Relaxed structures: amorphous In50Al27Sn23 oxide

A learned potential made each cell by melting and quenching, and DFT then relaxed it at 0 K.

A cell of the glass, with its volume free (Al11In19O63Sn9), relaxed in r2SCAN+rVV10:
102
Lattice="10.8211 0 0 0 10.8211 0 0 0 10.8211" pbc="T T T"
O 9.963 1.674 0.027
O 3.772 10.172 0
In 5.373 4.327 0.353
O 9.124 9.779 0.483
O 7.299 3.671 0.742
O 1.97 1.024 0.979
Sn 10.351 5.66 1.046
Sn 0.078 8.695 1.121
In 2.362 3.123 1.248
O 6.351 0.59 1.526
O 1.363 5.185 1.462
O 7.283 8.221 1.491
In 2.895 6.541 1.552
O 4.594 7.818 1.561
O 3.887 4.483 1.768
In 10.749 1.309 1.903
O 1.844 8.362 2.129
In 3.095 10.041 2.051
O 10.114 7.192 2.348
In 8.055 10.149 2.305
O 9.625 4.333 2.371
O 6.271 5.636 2.438
Al 6.075 7.414 2.445
O 10.567 10.105 2.506
Sn 7.699 4.241 2.713
O 0.994 2.768 2.771
O 8.955 1.314 2.991
O 3.816 2.398 3.225
Sn 5.649 1.289 3.325
O 4.341 10.581 3.519
O 1.902 0.18 3.608
O 3.372 6.116 3.578
O 6.84 2.831 3.735
Al 3.717 4.253 3.723
O 8.576 8.967 4.006
Al 0.5 10.14 4.099
O 6.988 0.013 4.17
In 0.286 4.048 4.166
O 6.178 7.821 4.201
In 9.475 7.124 4.36
Al 3.234 1.052 4.455
O 8.149 5.328 4.464
In 1.992 7.158 4.676
O 2.315 3.974 4.839
O 0.314 5.957 4.817
O 0.554 8.618 4.943
Sn 8.585 1.218 4.963
In 6.235 5.876 5.001
Al 7.177 9.202 5.113
O 4.885 4.348 5.16
O 10.422 0.268 5.286
O 4.874 1.349 5.314
O 9.976 2.892 5.575
O 2.449 0.943 6.037
O 3.407 6.93 6.233
O 7.669 2.409 6.338
O 8.778 7.697 6.296
O 8.125 10.434 6.322
O 5.976 9.038 6.539
In 3.072 4.742 6.617
In 0.616 1.65 6.733
In 5.647 2.632 6.677
In 10.27 9.344 6.806
Al 4.86 7.691 6.937
Al 8.879 3.579 7.044
O 5.912 6.278 7.084
O 1.882 9.301 7.341
O 9.825 5.096 7.354
In 3.499 10.598 7.397
O 1.734 3.191 7.567
Al 9.352 6.754 7.684
O 4.297 3.584 7.901
O 10.667 0.215 7.984
O 10.805 7.668 8.032
Sn 7.006 10.239 7.993
O 5.35 0.632 8.092
O 1.865 5.692 8.137
O 9.893 2.754 8.29
O 7.382 4.038 8.271
O 4.072 8.398 8.325
Sn 1.955 7.668 8.471
Al 6.66 5.64 8.561
Sn 0.484 4.278 8.745
O 8.738 9.356 8.675
O 2.675 1.02 8.923
O 8.04 6.676 8.885
Al 3.156 2.742 9.01
O 7.699 0.962 9.407
Sn 9.696 0.074 9.687
O 6.31 9.363 9.772
O 5.582 5.982 9.938
In 8.495 2.981 9.962
O 1.965 3.559 10.056
O 9.966 4.571 10.244
Al 2.205 0.119 10.323
In 4.657 8.136 10.312
In 5.587 0.673 10.41
O 4.476 2.535 10.405
O 2.611 7.414 10.362
In 8.084 8.124 10.379
O 0.775 9.89 10.367
O 10.187 7.298 10.651

A cell of the glass, with its volume free (Al10In20O63Sn9), relaxed in r2SCAN+rVV10:
102
Lattice="10.8381 0 0 0 10.8381 0 0 0 10.8381" pbc="T T T"
Al 6.762 0.254 0.109
O 9.623 4.283 0.1
O 5.428 9.83 0.426
O 7.147 7.306 0.72
O 4.378 7.489 0.703
Sn 0.634 3.527 0.814
O 10.42 1.7 0.937
In 8.802 8.624 0.917
O 2.448 2.622 1.069
Sn 8.101 5.373 1.123
O 5.725 1.293 1.288
O 5.516 5.223 1.399
O 9.718 6.646 1.393
O 7.999 10.535 1.363
O 1.517 7.468 1.569
O 3.037 10.479 1.614
Sn 5.518 3.207 1.717
O 10.464 9.503 1.779
O 7.536 3.591 2.046
Sn 9.629 0.439 2.302
Sn 5.725 7.083 2.328
In 5.087 10.414 2.461
O 0.443 4.24 2.627
In 1.576 9.334 2.554
In 2.527 1.621 2.867
In 0.411 6.263 2.922
O 7.458 6.123 3.005
O 0.731 0.548 3.19
O 6.286 8.813 3.23
O 4.332 2.759 3.253
O 9.19 1.989 3.496
O 3.576 8.508 3.587
Al 8.021 3.244 3.786
O 4.7 6.061 3.802
O 6.46 0.64 4.007
O 3.838 0.418 4.108
O 9.02 10.166 4.052
O 1.996 6.055 4.301
O 6.366 3.333 4.5
Al 3.409 7.02 4.541
Al 5.203 1.764 4.587
O 1.324 9.026 4.641
O 1.855 2.49 4.734
In 10.836 1.711 4.801
O 10.322 6.946 4.821
O 8.886 4.321 4.903
Al 5.441 4.831 4.867
Sn 7.111 9.817 4.938
In 8.225 6.316 4.951
Sn 10.23 9.036 5.207
Sn 3.336 9.651 5.281
In 2.009 4.371 5.4
O 8.241 8.284 5.612
O 4.051 4.324 5.83
O 6.376 5.943 5.814
O 5.35 9.71 5.949
O 10.773 10.83 6.134
O 9.305 2.138 6.191
O 3.487 7.744 6.183
O 4.872 1.694 6.328
Al 9.329 3.842 6.64
O 0.296 4.275 6.652
O 7.967 10.454 6.923
Al 9.372 0.644 7.004
In 0.011 6.456 6.994
O 2.764 10.493 6.972
Al 4.453 3.187 7.119
O 8.78 5.476 7.317
O 10.443 8.524 7.267
O 2.084 6.08 7.462
O 5.973 3.827 7.719
In 4.835 10.771 7.679
In 6.536 5.826 7.855
Al 3.329 7.406 7.993
O 3.124 3.145 8.24
In 1.127 10.02 8.198
O 9.07 3.268 8.411
O 7.295 7.631 8.409
Sn 8.665 9.084 8.412
O 9.995 0.152 8.608
In 1.502 4.42 8.623
O 4.401 8.913 8.71
O 4.585 6.326 8.846
O 10.633 5.819 9.048
Al 9.136 4.847 9.213
O 2.014 8.154 9.224
O 5.108 1.167 9.283
In 6.456 2.939 9.446
O 2.223 0.096 9.72
O 0.825 2.79 9.714
O 7.383 9.863 9.718
In 9.708 1.844 9.857
O 7.455 5.039 9.904
O 9.833 8.42 9.937
In 3.151 1.935 10.012
In 5.975 8.183 9.959
O 7.699 1.655 10.312
In 0.598 7.099 10.547
O 4.733 3.466 10.64
In 3.361 9.409 10.617
O 1.906 5.194 10.664
In 3.986 5.529 10.751

A cell of the glass, with its volume free (Al11In19O63Sn9), relaxed in r2SCAN+rVV10:
102
Lattice="10.8819 0 0 0 10.8819 0 0 0 10.8819" pbc="T T T"
O 7.7 2.861 0.043
Al 1.333 8.222 0.126
O 2.032 1.602 0.387
O 4.755 2.048 0.509
Sn 2.771 3.408 0.487
O 1.696 9.937 0.505
In 9.89 3.411 0.628
Al 9.068 9.214 0.641
In 3.452 0.158 0.768
O 0.389 6.873 0.82
Sn 0.38 0.511 1.02
Al 9.602 6.348 0.955
O 2.811 7.653 1.114
Al 6.421 2.3 1.175
O 3.619 4.955 1.246
O 1.058 4.075 1.278
Al 4.49 8.082 1.266
O 8.509 7.679 1.352
In 5.603 5.293 1.552
O 4.776 9.787 1.753
O 9.855 10.23 1.846
O 9.351 4.941 2.008
O 6.914 0.913 2.066
In 1.802 6.003 2.109
O 10.232 1.967 2.181
O 6.179 3.549 2.428
O 5.429 7.115 2.44
O 1.576 0.51 2.758
In 8.822 0.576 3.276
In 7.34 7.668 3.308
O 7.657 9.643 3.299
Sn 5.873 10.559 3.379
O 10.808 6.707 3.493
In 0.737 2.262 3.778
O 3.022 5.656 3.793
O 4.053 0.429 3.856
Al 2.46 10.418 3.892
Sn 9.663 5.128 4.008
O 2.328 8.692 4.006
O 7.727 5.851 4.114
O 8.884 3.26 4.342
In 6.772 3.234 4.37
O 2.643 2.88 4.501
O 5.433 8.801 4.468
O 6.978 1.048 4.598
O 0.549 4.225 4.556
O 10.242 1.006 4.775
In 3.796 7.329 4.795
In 0.629 7.859 5.008
Al 2.234 4.68 5.068
O 2.006 0.2 5.482
Sn 3.623 1.531 5.614
O 10.26 9.333 5.625
O 5.322 2.502 5.944
O 1.882 6.506 5.943
O 5.544 6.477 5.865
O 7.864 7.7 5.972
O 7.033 4.257 6.13
O 9.415 5.428 6.149
Al 7.562 5.959 6.098
In 9.337 3.24 6.442
Sn 5.92 8.531 6.444
Sn 0.103 0.241 6.478
O 4.861 10.77 6.492
O 3.108 4.335 6.599
O 7.413 9.951 6.566
Sn 6.633 0.904 6.666
Al 8.911 8.921 6.802
O 3.796 8.334 6.858
O 0.303 2.217 6.978
In 5.147 4.644 7.11
O 8.41 1.576 7.176
O 3.15 1.54 7.611
O 9.972 7.794 7.837
In 3.226 10.131 7.791
O 1.2 10.144 7.876
In 1.8 3.262 7.951
In 2.56 6.603 7.983
O 9.662 10.261 7.982
O 7.235 5.924 8.137
In 9.996 5.785 8.314
O 6.277 8.322 8.383
O 9.201 3.769 8.478
O 1.063 5.144 8.463
O 5.962 3.403 8.601
O 4.437 6.038 8.575
Al 0.075 9.005 8.734
O 6.482 0.738 8.771
In 8.666 0.869 9.218
In 4.671 1.907 9.17
O 1.601 8.004 9.231
Al 5.864 6.799 9.299
Sn 7.532 4.336 9.446
O 3.188 3.429 9.473
O 4.131 10.663 9.663
In 6.086 9.775 9.84
O 10.26 1.555 10.402
O 9.272 5.394 10.364
O 10.446 8.983 10.43
O 6.411 5.573 10.584
O 5.333 7.966 10.637
O 7.953 10.18 10.569

A cell of the glass, with its volume free (Al10In20O63Sn9), relaxed in r2SCAN+rVV10:
102
Lattice="10.8802 0 0 0 10.8802 0 0 0 10.8802" pbc="T T T"
O 6.747 2.911 0.188
O 0.188 0.109 0.388
O 2.928 0.329 0.499
O 1.277 2.813 0.475
O 8.156 4.892 0.671
In 5.018 1.962 0.807
O 4.832 8.055 0.808
O 3.007 5.808 0.922
Al 1.465 1.072 1.109
O 9.271 2.45 1.187
O 2.131 8.609 1.16
Al 4.705 6.322 1.276
In 9.368 6.361 1.387
O 10.426 8.229 1.357
O 5.465 0.088 1.518
Al 7.732 3.44 1.643
O 3.751 3.161 1.813
In 3.867 9.644 1.778
O 8.612 0.042 1.872
In 1.899 4.284 1.912
O 0.274 5.762 2.592
O 8.1 7.454 2.623
Sn 1.257 7.581 2.577
O 1.111 0.805 2.803
O 6.506 2.621 2.778
O 5.492 5.815 2.79
In 9.332 9.203 2.933
In 6.659 0.357 3.134
In 9.969 1.591 3.078
O 8.514 4.056 3.249
O 5.18 8.731 3.389
O 0.402 3.157 3.54
In 4.683 3.7 3.602
O 2.748 7.063 3.726
O 2.847 9.792 3.655
O 2.694 4.41 3.838
Sn 6.493 7.343 3.768
O 0.233 8.496 4.086
O 7.627 9.602 4.182
O 10.089 10.762 4.35
In 10.212 4.741 4.429
O 8.075 1.52 4.494
Al 7.557 3.239 4.526
Sn 1.303 10.629 4.646
O 5.262 0.149 4.697
O 3.387 2.309 4.813
Al 4.273 9.467 4.762
Al 1.704 2.939 4.852
O 6.005 3.638 5.197
Sn 2.476 5.842 5.254
O 9.534 6.494 5.266
Sn 8.431 10.743 5.644
Al 4.131 1.032 5.698
O 1.061 1.464 5.719
O 6.707 6.837 5.661
O 1.086 4.426 5.766
O 8.669 3.895 5.891
O 4.418 8.181 5.972
O 3.183 10.456 6.033
O 4.164 5.458 6.173
Sn 10.672 7.889 6.153
O 1.659 7.165 6.502
O 0.799 9.646 6.482
O 8.992 8.998 6.565
Al 5.237 6.778 6.781
In 8.289 5.881 6.964
O 9.434 0.896 7.05
O 4.734 1.709 7.148
In 5.155 3.782 7.127
O 7.024 10.608 7.22
In 2.864 8.735 7.38
In 8.835 2.77 7.687
In 0.455 0.414 7.774
O 6.32 5.534 7.775
O 10.041 6.883 7.862
O 6.813 2.738 8.278
O 4.352 7.392 8.35
Sn 8.335 9.518 8.422
Sn 5.96 0.922 8.576
O 2.034 1.257 8.717
O 3.814 4.305 8.755
O 8.775 4.582 8.763
O 0.745 4.353 8.859
Al 0.226 6.048 9.01
O 7.451 7.928 9.097
O 2.205 9.72 9.076
O 4.823 10.171 9.121
O 10.118 9.898 9.203
O 1.55 7.168 9.339
O 9.86 1.979 9.423
In 2.311 3.113 9.361
Al 3.261 0.205 9.597
O 4.399 1.692 9.735
In 3.326 6.089 9.675
O 7.58 0.069 9.797
In 6.854 4.606 9.77
In 5.593 8.291 9.819
In 10.124 3.79 10.443
In 0.794 8.962 10.46
O 5.415 5.881 10.577
O 10.575 5.804 10.696
Sn 9.201 0.691 10.864

A cell of the glass, with its volume free (Al11In19O63Sn9), relaxed in r2SCAN+rVV10:
102
Lattice="10.8171 0 0 0 10.8171 0 0 0 10.8171" pbc="T T T"
Al 4.598 3.578 0.029
O 6.977 9.747 0.289
O 3.871 0.442 0.502
Sn 0.236 5.019 0.585
In 5.972 0.751 0.706
In 2.134 1.694 0.676
O 1.936 6.109 0.896
O 7.042 6.264 0.877
O 10.148 9.257 0.874
Al 8.975 2.213 0.957
O 9.15 3.981 1.064
O 9.687 6.614 1.056
O 4.553 7.775 1.302
O 10.461 1.439 1.574
Sn 3.498 9.543 1.585
O 4.243 3.779 1.748
Al 8.361 5.417 1.806
Al 0.069 10.543 1.825
O 7.656 1.449 1.869
In 6.531 8.5 1.879
In 5.238 5.647 1.953
O 1.783 10.422 2.145
O 5.253 10.218 2.495
O 2.158 2.376 2.638
O 0.43 4.625 2.567
In 9.696 7.979 2.79
O 7.083 4.519 2.896
O 8.106 9.22 2.977
In 1.729 6.183 3.096
In 0.216 2.694 3.322
Al 3.633 3.059 3.273
O 0.784 7.983 3.348
O 4.905 1.874 3.394
O 3.753 5.891 3.416
O 8.882 6.149 3.385
O 6.179 6.977 3.36
In 6.924 2.558 3.455
O 3.15 8.686 3.484
O 10.64 10.374 3.619
Al 1.553 9.535 3.995
In 8.656 0.014 4.181
O 9.154 2.139 4.201
Sn 4.517 7.521 4.319
Sn 4.826 0.154 4.463
O 2.778 0.086 4.655
O 6.849 0.932 4.82
Sn 7.673 5.386 4.788
O 3.479 3.699 4.933
O 5.608 9.152 4.893
O 1.433 5.735 5.134
O 0.814 2.85 5.329
O 6.373 3.698 5.396
Al 1.941 4.151 5.674
O 8.478 9.415 5.738
O 7.062 6.851 5.886
Al 6.958 8.582 5.907
O 1.227 9.125 5.861
O 9.018 4.586 6.004
O 3.979 7.07 6.145
Al 6.411 2.015 6.311
In 9.737 2.571 6.274
O 4.97 0.886 6.382
In 1.869 0.342 6.489
In 4.653 4.507 6.627
In 1.76 7.056 6.742
O 10.637 0.546 7.019
In 10.107 9.132 6.975
O 10.471 7.076 7.087
O 7.942 1.925 7.202
O 2.52 4.743 7.294
O 2.616 2.051 7.391
O 6.044 8.811 7.403
O 5.481 2.871 7.78
Al 4.732 7.528 7.785
In 9.592 5.372 7.889
O 5.475 5.883 7.932
O 10.522 3.438 8.051
O 3.008 10.381 8.229
Sn 4.241 1.225 8.32
O 3.016 7.479 8.42
O 8.758 9.923 8.616
In 1.695 3.398 8.685
O 0.388 8.994 8.948
In 7.294 2.748 9.022
In 10.081 0.655 9.056
O 7.897 4.758 9.051
Sn 6.883 9.396 9.15
O 5.909 0.453 9.198
O 8.128 7.567 9.396
Al 1.893 9.804 9.476
O 10.761 6.039 9.622
O 5.419 7.837 9.555
Sn 6.59 6.139 9.662
O 3.493 2.633 9.846
O 1.101 0.503 10.067
O 8.769 1.757 10.117
Sn 9.983 7.89 10.187
In 3.346 6.992 10.432
O 4.804 5.309 10.523
O 1.058 3.376 10.652
O 6.137 2.778 10.778
O 2.48 8.866 10.803
